Relaxed structures from a DFT study of B at the (10-12)[1-210] symmetric tilt grain boundary in hcp Ru

They can include metastable forms and reference structures, such as a clean host or a free molecule. Learned potentials proposed many of the starting structures, and made any amorphous part.

A periodic cell (1 B and 127 Ru atoms), relaxed in r2SCAN with the first 24 atoms held:
128
Lattice="5.4082 6.3328 0 -5.4082 6.3328 0 0 0 25.3881" pbc="T T T"
Ru 0 1.257 0
Ru -2.704 3.847 0
Ru 0 3.847 0
Ru 2.704 3.847 0
Ru -2.704 7.59 0
Ru 0 7.59 0
Ru 2.704 7.59 0
Ru 0 10.18 0
Ru -4.056 5.699 1.309
Ru -1.352 5.699 1.309
Ru 1.352 5.699 1.309
Ru 4.056 5.699 1.309
Ru -1.352 2.967 1.952
Ru 1.352 2.968 1.952
Ru -1.352 9.3 1.952
Ru 1.352 9.3 1.952
Ru -1.352 2.967 23.436
Ru 1.352 2.968 23.436
Ru -1.352 9.3 23.436
Ru 1.352 9.3 23.436
Ru -4.056 5.699 24.079
Ru -1.352 5.699 24.079
Ru 1.352 5.699 24.079
Ru 4.056 5.699 24.079
Ru 0.002 0.972 2.916
Ru -2.703 7.305 2.918
Ru 0.001 7.304 2.917
Ru 2.706 7.305 2.914
Ru -2.701 4.725 3.444
Ru 0.002 4.725 3.441
Ru 2.706 4.724 3.441
Ru 0.004 11.057 3.442
Ru -1.349 2.733 4.527
Ru 1.354 2.735 4.529
Ru -1.349 9.066 4.528
Ru 1.355 9.067 4.527
Ru -4.052 6.478 5.02
Ru -1.35 6.478 5.02
Ru 1.355 6.475 5.015
Ru 4.062 6.476 5.014
Ru -2.699 4.458 6.077
Ru 0.004 4.46 6.069
Ru 2.711 4.466 6.065
Ru 0.008 10.793 6.071
Ru 0.006 1.861 6.619
Ru -2.699 8.196 6.62
Ru 0.003 8.195 6.617
Ru 2.71 8.193 6.617
Ru 1.343 6.195 7.639
Ru 4.074 6.187 7.644
Ru -4.049 6.182 7.669
Ru -1.351 6.185 7.673
Ru -1.341 9.919 8.147
Ru -1.344 3.595 8.161
Ru 1.36 3.594 8.15
Ru 1.359 9.923 8.159
Ru 2.71 7.932 9.246
Ru 0.015 1.61 9.261
Ru -2.7 7.928 9.254
Ru 0.028 7.907 9.258
Ru 2.719 5.347 9.708
Ru -2.7 5.348 9.784
Ru -0.001 5.359 9.776
Ru 0.017 11.696 9.772
Ru -1.349 3.372 10.742
Ru 1.347 3.37 10.732
Ru -1.317 9.666 10.723
Ru 1.364 9.684 10.738
Ru 1.389 6.903 11.408
Ru -4.048 6.965 11.399
Ru -1.356 6.977 11.389
Ru 4.051 6.987 11.371
B 3.236 5.035 11.777
Ru 0.005 2.484 12.699
Ru -2.694 5.062 12.696
Ru 0.029 5.06 12.726
Ru 0.015 8.783 12.696
Ru 2.701 8.805 12.691
Ru -2.719 8.945 12.701
Ru -0.121 11.362 12.705
Ru -4.05 6.97 13.997
Ru -1.378 6.976 14.001
Ru 1.367 6.97 14.059
Ru 4.029 6.993 14.069
Ru 1.349 9.69 14.647
Ru -1.362 3.353 14.65
Ru 1.344 3.362 14.678
Ru -1.341 9.685 14.664
Ru -2.71 5.344 15.604
Ru -0.009 5.354 15.606
Ru -0.008 11.689 15.61
Ru 2.7 5.363 15.656
Ru -0.003 1.599 16.121
Ru -2.712 7.926 16.141
Ru -0.008 7.935 16.122
Ru 2.697 7.922 16.154
Ru -1.358 3.595 17.235
Ru 1.348 3.591 17.247
Ru -1.357 9.925 17.242
Ru 1.347 9.927 17.233
Ru -4.058 6.186 17.721
Ru -1.359 6.185 17.718
Ru 1.346 6.187 17.734
Ru 4.055 6.187 17.734
Ru -0.003 1.86 18.765
Ru -2.707 8.194 18.772
Ru -0.003 8.191 18.763
Ru 2.7 8.195 18.775
Ru -2.708 4.46 19.311
Ru -0.007 4.462 19.317
Ru 2.701 4.464 19.32
Ru -0.001 10.795 19.318
Ru -4.059 6.476 20.367
Ru -1.354 6.477 20.367
Ru 1.348 6.474 20.37
Ru 4.054 6.474 20.37
Ru -1.354 2.735 20.863
Ru 1.349 2.734 20.859
Ru -1.353 9.066 20.858
Ru 1.35 9.068 20.863
Ru -2.705 4.724 21.946
Ru -0.002 4.723 21.947
Ru 2.703 4.722 21.947
Ru -0.001 11.056 21.947
Ru -0.001 0.971 22.468
Ru -2.705 7.301 22.464
Ru -0.001 7.302 22.467
Ru 2.703 7.305 22.471

A slab (1 B and 128 Ru atoms), relaxed in r2SCAN with the first 24 atoms held:
129
Lattice="5.4082 6.3328 0 -5.4082 6.3328 0 0 0 37.48" pbc="T T F"
Ru -1.355 2.979 18.369
Ru 1.349 2.979 18.369
Ru -1.355 9.312 18.369
Ru 1.349 9.312 18.369
Ru -4.059 5.704 19.002
Ru -1.355 5.704 19.002
Ru 1.349 5.704 19.002
Ru 4.053 5.704 19.002
Ru -0.003 1.263 20.306
Ru -2.707 3.853 20.322
Ru -0.003 3.853 20.322
Ru 2.701 3.853 20.322
Ru -2.707 7.596 20.306
Ru -0.003 7.596 20.306
Ru 2.701 7.596 20.306
Ru -0.003 10.186 20.322
Ru -4.059 5.711 21.623
Ru -1.355 5.711 21.623
Ru 1.349 5.712 21.623
Ru 4.053 5.711 21.623
Ru -1.355 2.977 22.276
Ru 1.349 2.977 22.276
Ru -1.355 9.31 22.276
Ru 1.349 9.31 22.276
Ru 4.057 6.724 6.473
Ru -4.061 6.779 6.484
Ru -1.35 6.798 6.479
Ru 1.36 6.78 6.484
B -1.35 3.926 6.891
Ru 0.026 2.405 7.388
Ru 2.683 8.738 7.39
Ru -2.699 8.765 7.444
Ru 0 8.766 7.443
Ru -2.747 5.075 7.897
Ru 0.044 5.076 7.897
Ru 2.702 5.079 7.924
Ru 0.003 11.413 7.924
Ru -1.351 7.085 8.946
Ru 4.056 7.065 8.938
Ru -4.06 7.078 8.979
Ru 1.357 7.077 8.98
Ru -1.351 3.336 9.509
Ru 1.348 3.331 9.513
Ru -1.351 9.664 9.518
Ru 1.357 9.664 9.513
Ru 2.707 5.326 10.546
Ru -0.003 11.659 10.547
Ru -2.705 5.33 10.556
Ru 0.002 5.33 10.557
Ru -0.004 1.59 11.068
Ru -2.701 7.924 11.074
Ru -0.003 7.924 11.074
Ru 2.708 7.923 11.067
Ru -1.353 3.611 12.133
Ru 1.353 3.612 12.142
Ru -1.353 9.943 12.144
Ru 1.35 9.945 12.142
Ru -4.058 6.196 12.648
Ru 1.352 6.196 12.648
Ru 4.056 6.196 12.649
Ru -1.353 6.195 12.652
Ru 0 1.871 13.696
Ru -2.706 8.204 13.699
Ru 0 8.203 13.698
Ru 2.702 8.204 13.696
Ru -2.704 4.465 14.234
Ru -0.003 4.465 14.234
Ru 2.703 4.466 14.236
Ru -0.001 10.799 14.236
Ru -4.058 6.483 15.287
Ru -1.354 6.48 15.288
Ru 1.35 6.483 15.288
Ru 4.054 6.482 15.288
Ru -1.354 2.737 15.786
Ru 1.35 2.738 15.787
Ru -1.354 9.071 15.788
Ru 1.35 9.071 15.786
Ru -2.706 4.728 16.861
Ru -0.002 4.728 16.861
Ru 2.703 4.729 16.863
Ru -0.002 11.062 16.862
Ru -0.003 0.979 17.397
Ru -2.707 7.312 17.398
Ru -0.002 7.313 17.398
Ru 2.702 7.312 17.397
Ru -0.003 0.98 23.232
Ru -2.707 7.313 23.232
Ru -0.003 7.313 23.232
Ru 2.701 7.313 23.232
Ru -2.706 4.73 23.766
Ru -0.002 4.73 23.766
Ru 2.702 4.73 23.766
Ru -0.002 11.063 23.766
Ru -1.354 2.742 24.86
Ru 1.35 2.742 24.86
Ru -1.354 9.075 24.86
Ru 1.35 9.075 24.86
Ru -4.058 6.49 25.33
Ru -1.354 6.49 25.33
Ru 1.35 6.49 25.33
Ru 4.054 6.49 25.33
Ru -2.706 4.472 26.396
Ru -0.002 4.472 26.396
Ru 2.702 4.472 26.396
Ru -0.002 10.805 26.396
Ru -0.002 1.861 26.942
Ru -2.706 8.193 26.942
Ru -0.001 8.193 26.942
Ru 2.703 8.193 26.942
Ru -4.057 6.204 27.968
Ru -1.353 6.204 27.968
Ru 1.351 6.204 27.968
Ru 4.056 6.204 27.968
Ru -1.354 3.608 28.524
Ru 1.35 3.608 28.524
Ru -1.354 9.94 28.524
Ru 1.35 9.94 28.524
Ru -0.002 1.622 29.576
Ru -2.706 7.954 29.575
Ru -0.002 7.954 29.575
Ru 2.703 7.954 29.576
Ru -2.705 5.312 30.03
Ru 0 5.312 30.03
Ru 2.704 5.312 30.03
Ru 0 11.645 30.03
Ru -1.354 3.325 30.984
Ru 1.351 3.325 30.984
Ru -1.354 9.658 30.984
Ru 1.351 9.658 30.984

A slab (1 B and 127 Ru atoms), relaxed in r2SCAN with the first 24 atoms held:
128
Lattice="5.4082 6.3328 0 -5.4082 6.3328 0 0 0 37.48" pbc="T T F"
Ru -1.355 2.979 18.369
Ru 1.349 2.979 18.369
Ru -1.355 9.312 18.369
Ru 1.349 9.312 18.369
Ru -4.059 5.704 19.002
Ru -1.355 5.704 19.002
Ru 1.349 5.704 19.002
Ru 4.053 5.704 19.002
Ru -0.003 1.263 20.306
Ru -2.707 3.853 20.322
Ru -0.003 3.853 20.322
Ru 2.701 3.853 20.322
Ru -2.707 7.596 20.306
Ru -0.003 7.596 20.306
Ru 2.701 7.596 20.306
Ru -0.003 10.186 20.322
Ru -4.059 5.711 21.623
Ru -1.355 5.711 21.623
Ru 1.349 5.712 21.623
Ru 4.053 5.711 21.623
Ru -1.355 2.977 22.276
Ru 1.349 2.977 22.276
Ru -1.355 9.31 22.276
Ru 1.349 9.31 22.276
Ru -4.058 6.784 6.492
Ru -1.354 6.784 6.492
Ru 1.35 6.784 6.492
Ru 4.055 6.785 6.492
Ru 0 2.438 7.447
Ru -2.704 8.771 7.447
Ru 0 8.771 7.447
Ru 2.704 8.771 7.448
Ru -2.705 5.085 7.916
Ru -0.001 5.085 7.916
Ru 2.704 5.085 7.916
Ru -0.001 11.418 7.916
Ru -4.057 7.071 8.952
Ru -1.353 7.071 8.952
Ru 1.351 7.071 8.952
Ru 4.055 7.071 8.952
Ru -1.352 3.335 9.516
Ru 1.352 3.334 9.516
Ru -1.352 9.667 9.516
Ru 1.352 9.667 9.516
Ru -2.705 5.329 10.547
Ru -0.001 5.329 10.547
Ru 2.703 5.329 10.547
Ru -0.001 11.662 10.547
Ru -0.001 1.598 11.076
Ru -2.705 7.931 11.076
Ru -0.001 7.931 11.076
Ru 2.703 7.931 11.076
Ru -1.353 3.615 12.141
Ru 1.351 3.615 12.141
Ru -1.353 9.947 12.141
Ru 1.351 9.948 12.141
Ru -4.058 6.197 12.646
Ru -1.353 6.197 12.646
Ru 1.351 6.197 12.646
Ru 4.055 6.197 12.646
Ru -0.002 1.873 13.701
Ru -2.706 8.206 13.701
Ru -0.002 8.206 13.701
Ru 2.702 8.206 13.701
Ru -2.706 4.468 14.236
Ru -0.002 4.468 14.236
Ru 2.702 4.468 14.236
Ru -0.002 10.8 14.236
Ru -4.059 6.483 15.286
Ru -1.354 6.483 15.286
Ru 1.35 6.483 15.286
Ru 4.054 6.483 15.287
Ru -1.354 2.739 15.787
Ru 1.35 2.74 15.787
Ru -1.354 9.073 15.787
Ru 1.35 9.072 15.787
Ru -2.706 4.73 16.863
Ru -0.002 4.73 16.863
Ru 2.703 4.73 16.863
Ru -0.002 11.063 16.863
Ru -0.003 0.981 17.399
Ru -2.707 7.314 17.399
Ru -0.003 7.314 17.399
Ru 2.701 7.314 17.399
Ru -0.004 0.981 23.231
Ru -2.707 7.314 23.236
Ru -0.004 7.314 23.236
Ru 2.702 7.314 23.231
Ru -2.706 4.733 23.766
Ru -0.003 4.735 23.764
Ru 2.701 4.733 23.757
Ru 0 11.066 23.758
Ru -1.355 2.743 24.865
Ru 1.349 2.743 24.858
Ru -1.355 9.079 24.863
Ru 1.351 9.075 24.861
Ru -4.058 6.488 25.338
Ru -1.355 6.488 25.336
Ru 1.348 6.489 25.337
Ru 4.054 6.495 25.338
Ru -2.71 4.469 26.396
Ru -0.001 4.47 26.396
Ru 2.683 4.485 26.366
Ru 0.012 10.811 26.371
Ru -0.002 1.856 26.948
Ru -2.707 8.196 26.955
Ru 0.003 8.189 26.951
Ru 2.704 8.187 26.95
Ru -4.046 6.219 27.995
Ru -1.355 6.205 27.978
Ru 1.356 6.202 27.998
Ru 4.054 6.198 27.991
Ru -1.35 9.963 28.438
Ru -1.355 3.598 28.522
Ru 1.346 3.614 28.507
Ru 1.353 9.944 28.506
Ru -0.014 1.623 29.581
Ru 2.703 7.947 29.583
Ru -2.683 7.969 29.582
Ru -0.03 7.96 29.585
Ru -2.696 5.3 30.039
Ru -0.013 5.306 30.038
Ru 2.718 5.264 30.041
Ru 0 11.629 30.032
B -1.127 9.731 30.492
Ru -1.347 3.326 30.977
Ru 1.36 3.322 30.979
Ru 1.297 9.654 30.973

A slab (1 B and 128 Ru atoms), relaxed in r2SCAN with the first 24 atoms held:
129
Lattice="5.4082 6.3328 0 -5.4082 6.3328 0 0 0 37.48" pbc="T T F"
Ru -1.355 2.979 18.369
Ru 1.349 2.979 18.369
Ru -1.355 9.312 18.369
Ru 1.349 9.312 18.369
Ru -4.059 5.704 19.002
Ru -1.355 5.704 19.002
Ru 1.349 5.704 19.002
Ru 4.053 5.704 19.002
Ru -0.003 1.263 20.306
Ru -2.707 3.853 20.322
Ru -0.003 3.853 20.322
Ru 2.701 3.853 20.322
Ru -2.707 7.596 20.306
Ru -0.003 7.596 20.306
Ru 2.701 7.596 20.306
Ru -0.003 10.186 20.322
Ru -4.059 5.711 21.623
Ru -1.355 5.711 21.623
Ru 1.349 5.712 21.623
Ru 4.053 5.711 21.623
Ru -1.355 2.977 22.276
Ru 1.349 2.977 22.276
Ru -1.355 9.31 22.276
Ru 1.349 9.31 22.276
Ru -4.051 6.773 6.491
Ru -1.347 6.773 6.491
Ru 1.357 6.773 6.491
Ru 4.061 6.773 6.491
Ru 0.006 2.427 7.446
Ru -2.698 8.76 7.446
Ru 0.006 8.76 7.446
Ru 2.711 8.76 7.446
Ru -2.699 5.074 7.915
Ru 0.005 5.074 7.915
Ru 2.71 5.074 7.915
Ru 0.005 11.407 7.915
Ru -4.051 7.06 8.951
Ru -1.347 7.06 8.951
Ru 1.357 7.06 8.951
Ru 4.061 7.06 8.951
Ru -1.347 3.324 9.515
Ru 1.357 3.324 9.515
Ru -1.347 9.657 9.515
Ru 1.357 9.657 9.515
Ru -2.7 5.319 10.546
Ru 0.004 5.319 10.546
Ru 2.709 5.319 10.546
Ru 0.004 11.652 10.546
Ru 0.004 1.588 11.075
Ru -2.7 7.921 11.075
Ru 0.004 7.921 11.075
Ru 2.708 7.921 11.075
Ru -1.349 3.606 12.14
Ru 1.355 3.606 12.14
Ru -1.349 9.939 12.14
Ru 1.355 9.939 12.14
Ru -4.054 6.189 12.645
Ru -1.349 6.189 12.645
Ru 1.355 6.189 12.645
Ru 4.059 6.189 12.645
Ru 0.002 1.866 13.7
Ru -2.702 8.199 13.7
Ru 0.002 8.199 13.7
Ru 2.706 8.199 13.7
Ru -2.703 4.462 14.234
Ru 0.001 4.462 14.235
Ru 2.705 4.462 14.235
Ru 0.001 10.795 14.234
Ru -4.056 6.479 15.285
Ru -1.352 6.479 15.286
Ru 1.352 6.479 15.286
Ru 4.056 6.479 15.286
Ru -1.352 2.735 15.786
Ru 1.352 2.735 15.786
Ru -1.352 9.068 15.786
Ru 1.352 9.068 15.786
Ru -2.705 4.728 16.862
Ru 0 4.728 16.862
Ru 2.704 4.728 16.862
Ru 0 11.06 16.862
Ru -0.002 0.98 17.398
Ru -2.706 7.312 17.398
Ru -0.002 7.312 17.398
Ru 2.702 7.312 17.398
Ru -0.001 0.979 23.235
Ru -2.709 7.312 23.235
Ru -0.003 7.312 23.231
Ru 2.701 7.313 23.231
Ru -2.706 4.73 23.771
Ru -0.003 4.729 23.769
Ru 2.703 4.729 23.77
Ru -0.003 11.063 23.771
Ru -1.355 2.743 24.859
Ru 1.35 2.741 24.855
Ru -1.353 9.075 24.858
Ru 1.35 9.075 24.857
Ru -4.058 6.487 25.34
Ru -1.353 6.49 25.33
Ru 1.35 6.487 25.329
Ru 4.053 6.49 25.331
Ru -2.711 4.465 26.406
Ru 0 4.467 26.4
Ru 2.699 4.467 26.4
Ru 0.003 10.798 26.406
Ru -0.003 1.864 26.934
Ru -2.704 8.197 26.933
Ru 0.001 8.191 26.943
Ru 2.699 8.191 26.943
Ru -4.057 6.206 27.979
Ru -1.357 6.202 27.974
Ru 1.352 6.201 27.969
Ru 4.059 6.203 27.973
Ru -1.358 3.616 28.5
Ru 1.35 3.623 28.532
Ru -1.349 9.948 28.499
Ru 1.35 9.937 28.54
Ru -0.046 1.613 29.596
Ru -2.661 7.947 29.595
Ru -0.004 7.949 29.567
Ru 2.704 7.951 29.567
Ru 0.003 5.306 30.037
Ru 2.703 5.307 30.038
Ru -2.678 5.279 30.091
Ru -0.025 11.612 30.09
B -4.057 6.796 30.594
Ru -1.358 3.321 30.995
Ru 1.352 3.341 31.001
Ru 1.352 9.6 31.006
Ru -1.346 9.653 30.995
